Relaxed structures: Fm-3m Rb2O(111) on R-3c RhF3(01-12)

4 cells of Rb2O(111) on 3 of RhF3(01-12), with [10-1] along [2-1-10]; the film is strained by +2.0% and −3.0% in the plane and +1.0% along its normal. The learned potential PET-MAD placed the film on the substrate, for up to three pairs of terminations. DFT then relaxed up to 6 Å on each side of the interface, with the rest of the substrate held and the rest of the film rigid, and the same atoms of each slab alone.

The interface (126 F, 20 O, 40 Rb and 42 Rh atoms), relaxed in r2SCAN+rVV10:
228
Lattice="4.8371 0 0 0 15.9243 0 0 0 60.48" pbc="T T F"
F 3.963 2.93 7.928
F 3.963 8.238 7.928
F 3.963 13.546 7.928
F 0.718 1.021 8.957
F 1.485 3.679 8.967
F 0.718 6.329 8.957
F 1.485 8.987 8.967
F 0.718 11.637 8.957
F 1.485 14.295 8.967
Rh 2.314 0.04 9.622
Rh 4.74 2.705 9.619
Rh 2.314 5.348 9.622
Rh 4.74 8.013 9.619
Rh 2.314 10.656 9.622
Rh 4.74 13.321 9.619
F 3.14 1.742 10.241
F 3.956 4.407 10.228
F 3.14 7.05 10.241
F 3.956 9.715 10.228
F 3.14 12.358 10.241
F 3.956 15.023 10.228
F 0.8 2.485 11.426
F 1.562 5.141 11.426
F 0.8 7.793 11.426
F 1.562 10.45 11.426
F 0.8 13.101 11.426
F 1.562 15.758 11.426
F 4.045 0.551 12.591
F 3.219 3.203 12.594
F 4.045 5.859 12.591
F 3.219 8.511 12.594
F 4.045 11.167 12.591
F 3.219 13.819 12.594
Rh 0.004 2.254 13.208
Rh 2.422 4.909 13.201
Rh 0.004 7.562 13.208
Rh 2.422 10.217 13.201
Rh 0.004 12.87 13.208
Rh 2.422 15.525 13.201
F 1.627 1.304 13.821
F 0.791 3.958 13.821
F 1.627 6.612 13.821
F 0.791 9.266 13.821
F 1.627 11.92 13.821
F 0.791 14.574 13.821
F 4.001 2.025 14.987
F 3.254 4.679 14.987
F 4.001 7.333 14.987
F 3.254 9.988 14.987
F 4.001 12.642 14.987
F 3.254 15.296 14.987
F 0.791 0.093 16.153
F 1.627 2.747 16.153
F 0.791 5.401 16.153
F 1.627 8.055 16.153
F 0.791 10.709 16.153
F 1.627 13.363 16.153
Rh 0 1.8 16.768
Rh 2.419 4.454 16.768
Rh 0 7.109 16.768
Rh 2.419 9.762 16.768
Rh 0 12.416 16.768
Rh 2.419 15.071 16.768
F 3.21 0.854 17.383
F 4.046 3.508 17.383
F 3.21 6.162 17.383
F 4.046 8.816 17.383
F 3.21 11.47 17.383
F 4.046 14.124 17.383
F 0.836 1.575 18.549
F 1.583 4.229 18.549
F 0.836 6.883 18.549
F 1.583 9.537 18.549
F 0.836 12.191 18.549
F 1.583 14.845 18.549
F 3.21 2.296 19.715
F 4.046 4.951 19.715
F 3.21 7.605 19.715
F 4.046 10.259 19.715
F 3.21 12.913 19.715
F 4.046 15.567 19.715
Rh 0 1.35 20.33
Rh 2.419 4.004 20.33
Rh 0 6.658 20.33
Rh 2.419 9.312 20.33
Rh 0 11.966 20.33
Rh 2.419 14.62 20.33
F 1.627 0.404 20.946
F 0.791 3.058 20.946
F 1.627 5.712 20.946
F 0.791 8.366 20.946
F 1.627 11.02 20.946
F 0.791 13.674 20.946
F 4.001 1.125 22.112
F 3.254 3.779 22.112
F 4.001 6.433 22.112
F 3.254 9.087 22.112
F 4.001 11.741 22.112
F 3.254 14.395 22.112
F 1.627 1.846 23.277
F 0.791 4.5 23.277
F 1.627 7.154 23.277
F 0.791 9.809 23.277
F 1.627 12.463 23.277
F 0.791 15.117 23.277
Rh 0 0.9 23.893
Rh 2.419 3.554 23.893
Rh 0 6.208 23.893
Rh 2.419 8.862 23.893
Rh 0 11.516 23.893
Rh 2.419 14.17 23.893
F 4.046 2.608 24.508
F 3.21 5.262 24.508
F 4.046 7.916 24.508
F 3.21 10.57 24.508
F 4.046 13.224 24.508
F 3.21 15.878 24.508
F 0.836 0.675 25.674
F 1.583 3.329 25.674
F 0.836 5.983 25.674
F 1.583 8.637 25.674
F 0.836 11.291 25.674
F 1.583 13.945 25.674
F 3.21 1.396 26.84
F 4.046 4.05 26.84
F 3.21 6.704 26.84
F 4.046 9.358 26.84
F 3.21 12.012 26.84
F 4.046 14.667 26.84
Rh 2.427 13.718 27.448
Rh 0.002 0.448 27.454
Rh 2.428 3.102 27.451
Rh 0.002 5.755 27.465
Rh 2.422 8.409 27.458
Rh 0 11.063 27.462
F 0.808 2.15 28.072
F 1.623 4.8 28.086
F 0.803 7.457 28.079
F 1.622 10.11 28.078
F 0.808 12.765 28.069
F 1.624 15.419 28.07
F 4.007 0.203 29.24
F 3.273 2.882 29.185
F 3.24 8.186 29.22
F 3.282 13.498 29.18
F 4.023 5.523 29.272
F 4.009 10.835 29.259
F 1.611 0.951 30.403
F 1.623 11.55 30.399
F 0.775 14.203 30.415
F 0.721 3.628 30.51
F 1.598 6.289 30.48
F 0.755 8.924 30.453
Rh 2.405 13.256 31.034
Rh 0.016 15.912 31.02
Rh 2.371 2.669 31.054
Rh 4.817 5.362 31.091
Rh 2.386 8.011 31.093
Rh 0.017 10.635 31.059
F 3.97 1.643 31.729
F 3.265 14.925 31.746
F 3.228 4.342 31.802
F 3.99 7.035 31.79
F 3.271 9.667 31.806
F 4.019 12.311 31.765
F 0.829 10.471 32.84
F 0.759 15.775 32.852
F 0.655 5.289 32.959
Rb 0.584 2.738 33.638
Rb 0.819 13.082 33.883
Rb 4.665 8.297 34.144
Rb 3.165 0.192 34.22
Rb 2.98 5.325 34.431
O 2.218 7.673 35.449
Rb 2.128 10.358 35.376
O 3.589 2.724 35.516
O 4.51 11.514 35.78
O 1.387 15.035 36.001
Rb 1.278 1.704 36.696
Rb 3.854 13.878 36.725
Rb 1.611 7.258 38.055
Rb 3.783 3.439 38.257
Rb 4.098 10.91 38.363
Rb 1.492 15.023 38.692
O 1.515 1.781 39.596
O 3.934 5.762 39.596
O 1.515 9.743 39.596
O 3.934 13.724 39.596
Rb 3.933 0.459 40.571
Rb 1.515 4.44 40.571
Rb 3.933 8.421 40.571
Rb 1.515 12.402 40.571
Rb 1.516 1.776 42.524
Rb 3.934 5.757 42.524
Rb 1.516 9.738 42.524
Rb 3.934 13.719 42.524
O 3.934 0.454 43.508
O 1.515 4.435 43.508
O 3.934 8.416 43.508
O 1.515 12.397 43.508
Rb 3.933 3.113 44.483
Rb 1.515 7.094 44.483
Rb 3.933 11.075 44.483
Rb 1.515 15.056 44.483
Rb 3.934 0.449 46.435
Rb 1.516 4.43 46.435
Rb 3.934 8.411 46.435
Rb 1.516 12.392 46.435
O 3.934 3.108 47.42
O 1.515 7.089 47.42
O 3.934 11.07 47.42
O 1.515 15.051 47.42
Rb 1.517 1.753 48.413
Rb 3.935 5.734 48.413
Rb 1.517 9.716 48.413
Rb 3.935 13.697 48.413
Rb 3.938 3.005 50.386
Rb 1.52 6.986 50.386
Rb 3.938 10.967 50.386
Rb 1.52 14.948 50.386
O 1.515 1.698 51.349
O 3.933 5.679 51.349
O 1.515 9.661 51.349
O 3.933 13.642 51.349
Rb 3.936 0.303 52.528
Rb 1.517 4.284 52.528
Rb 3.936 8.265 52.528
Rb 1.517 12.246 52.528

The strained slab of Fm-3m Rb2O(111) alone (20 O and 40 Rb atoms), relaxed in r2SCAN+rVV10:
60
Lattice="4.8371 0 0 0 15.9243 0 0 0 32" pbc="T T F"
Rb 3.979 0.609 7.079
Rb 1.568 4.59 7.079
Rb 3.991 8.574 7.077
Rb 1.552 12.552 7.079
O 3.978 3.205 8.188
O 1.568 7.187 8.188
O 3.989 11.167 8.189
O 1.557 15.148 8.189
Rb 3.985 5.869 9.148
Rb 1.56 1.885 9.15
Rb 1.572 9.846 9.152
Rb 3.976 13.828 9.151
Rb 3.979 3.14 11.107
Rb 1.564 7.12 11.108
Rb 3.986 11.102 11.108
Rb 1.561 15.083 11.108
O 1.563 1.791 12.092
O 3.982 5.772 12.092
O 1.563 9.753 12.092
O 3.982 13.734 12.092
Rb 3.981 0.469 13.066
Rb 1.563 4.45 13.066
Rb 3.981 8.431 13.066
Rb 1.563 12.412 13.066
Rb 1.564 1.786 15.019
Rb 3.982 5.767 15.019
Rb 1.564 9.748 15.019
Rb 3.982 13.729 15.019
O 3.982 0.464 16.003
O 1.563 4.445 16.003
O 3.982 8.426 16.003
O 1.563 12.407 16.003
Rb 3.981 3.123 16.978
Rb 1.563 7.104 16.978
Rb 3.981 11.085 16.978
Rb 1.563 15.066 16.978
Rb 3.982 0.459 18.93
Rb 1.564 4.44 18.93
Rb 3.982 8.421 18.93
Rb 1.564 12.402 18.93
O 3.982 3.118 19.915
O 1.563 7.099 19.915
O 3.982 11.08 19.915
O 1.563 15.061 19.915
Rb 1.564 1.763 20.908
Rb 3.983 5.745 20.908
Rb 1.564 9.726 20.908
Rb 3.983 13.707 20.908
Rb 3.986 3.015 22.881
Rb 1.568 6.996 22.881
Rb 3.986 10.977 22.881
Rb 1.568 14.958 22.881
O 1.562 1.708 23.844
O 3.981 5.69 23.844
O 1.562 9.671 23.844
O 3.981 13.652 23.844
Rb 3.983 0.313 25.023
Rb 1.565 4.294 25.023
Rb 3.983 8.275 25.023
Rb 1.565 12.256 25.023
